Relaxed surfaces of YGeTe4 (Cmc21)

Miller indices refer to the conventional cell with roughly a = 4.1 Å, b = 16.5 Å, c = 11.6 Å. A slab's termination, or an adsorbate's site, needn't be the most stable one. Unless it was free, the lattice is the bulk crystal's, which may come from another functional.

A (010) slab (4 Ge, 16 Te and 4 Y atoms), relaxed in r2SCAN+rVV10:
24
Lattice="4.0142 0 0 0 11.5122 0 0 0 31.3314" pbc="T T F"
Te 0 0.032 7.616
Te 0 9.218 9.001
Te 2.007 3.023 9.263
Y 2.007 0.012 10.03
Te 2.007 6.574 10.852
Ge 0 3.295 11.055
Ge 2.007 8.998 11.955
Te 0 0.861 12.181
Y 0 5.752 13.033
Te 0 8.779 13.74
Te 2.007 3.501 14.106
Te 2.007 5.884 15.436
Te 2.007 0.128 15.895
Te 2.007 9.257 17.226
Te 0 3.023 17.591
Y 0 11.508 18.298
Te 0 6.617 19.15
Ge 2.007 3.242 19.376
Ge 0 9.051 20.277
Te 2.007 0.818 20.48
Y 2.007 5.768 21.302
Te 2.007 8.779 22.069
Te 0 3.462 22.331
Te 0 5.788 23.716

A (041) slab (6 Ge, 24 Te and 6 Y atoms), relaxed in r2SCAN+rVV10 with the first 16 atoms held:
36
Lattice="4.0142 0 0 2.0071 24.4565 0 0 0 28.4519" pbc="T T F"
Te 4.014 9.051 12.152
Te 4.014 12.903 12.371
Ge 4.014 15.559 12.587
Te 4.014 21.943 12.577
Te 2.007 0.175 13.039
Te 2.007 3.965 13.595
Y 4.014 6.453 13.834
Ge 2.007 9.865 13.759
Te 2.007 15.951 14.345
Y 2.007 12.876 14.694
Te 4.014 19.367 15.413
Te 2.007 7.95 15.611
Te 2.007 22.669 16.033
Te 4.014 2.065 16.253
Ge 4.014 4.721 16.468
Te 4.014 11.105 16.459
Te 2.007 16.459 7.642
Te 4.014 19.817 8.176
Te 4.014 23.639 8.501
Ge 2.007 1.816 8.755
Te 2.007 14.738 9.732
Ge 2.007 20.71 9.753
Y 4.014 17.252 9.921
Te 4.014 2.324 10.475
Y 2.007 23.691 10.797
Te 2.007 5.752 11.551
Te 2.007 18.807 11.647
Te 4.014 13.794 16.921
Te 4.014 17.632 17.517
Y 2.007 20.119 17.672
Ge 4.014 23.485 17.656
Te 2.007 5.096 18.242
Y 2.007 2.008 18.583
Te 4.014 21.532 19.501
Te 4.014 0.228 20.359
Te 4.014 2.897 20.822

A (021) slab (4 Ge, 16 Te and 4 Y atoms), relaxed in r2SCAN+rVV10 with the first 10 atoms held:
24
Lattice="4.0142 0 0 2.0071 14.1607 0 0 0 26.9984" pbc="T T F"
Y 2.007 6.34 11.345
Te 4.014 3.882 11.797
Te 4.014 0.084 12.302
Te 4.014 8.266 12.645
Te 2.007 11.533 12.595
Ge 2.007 5.396 14.354
Te 2.007 2.783 14.875
Te 4.014 13.178 15.719
Te 4.014 6.255 15.938
Te 2.007 9.833 16.028
Ge 4.014 0.507 7.736
Te 2.007 12.064 8.216
Te 2.007 8.341 9.001
Te 2.007 1.462 9.254
Te 4.014 5.029 9.342
Ge 4.014 9.599 10.309
Y 4.014 12.743 10.409
Ge 4.014 0.259 17.057
Y 4.014 3.385 17.129
Y 4.014 11.188 17.997
Te 2.007 8.75 18.53
Te 2.007 4.923 19
Te 2.007 2.218 19.325
Te 2.007 13.045 19.366

A (011) slab (6 Ge, 24 Te and 6 Y atoms), relaxed in r2SCAN+rVV10 with the first 20 atoms held:
36
Lattice="4.0142 0 0 0 20.1125 0 0 0 31.7822" pbc="T T F"
Y 0 8.07 12.229
Te 2.007 3.479 12.37
Ge 0 5.074 13.209
Te 2.007 10.107 13.512
Ge 0 15.799 13.676
Te 0 0.428 13.776
Te 2.007 7.648 14.692
Te 2.007 17.137 14.884
Te 0 13.509 15.039
Y 2.007 2.335 15.245
Te 0 4.584 15.828
Te 0 0.168 16.491
Y 2.007 14.832 16.949
Te 0 10.241 17.09
Ge 2.007 11.835 17.929
Te 0 16.868 18.232
Ge 2.007 2.448 18.396
Te 2.007 7.19 18.496
Te 0 14.41 19.412
Te 0 3.786 19.604
Te 0 16.807 7.619
Ge 2.007 18.385 8.504
Ge 2.007 9.001 9.064
Te 2.007 13.821 9.085
Te 0 10.405 10.183
Te 2.007 6.706 10.382
Y 0 15.736 10.532
Te 2.007 17.946 11.134
Te 2.007 13.518 11.78
Te 2.007 0.14 19.775
Y 0 9.108 19.908
Te 2.007 11.319 20.567
Te 2.007 6.99 21.22
Y 0 1.528 21.629
Te 2.007 3.498 23.038
Te 2.007 0.975 24.046
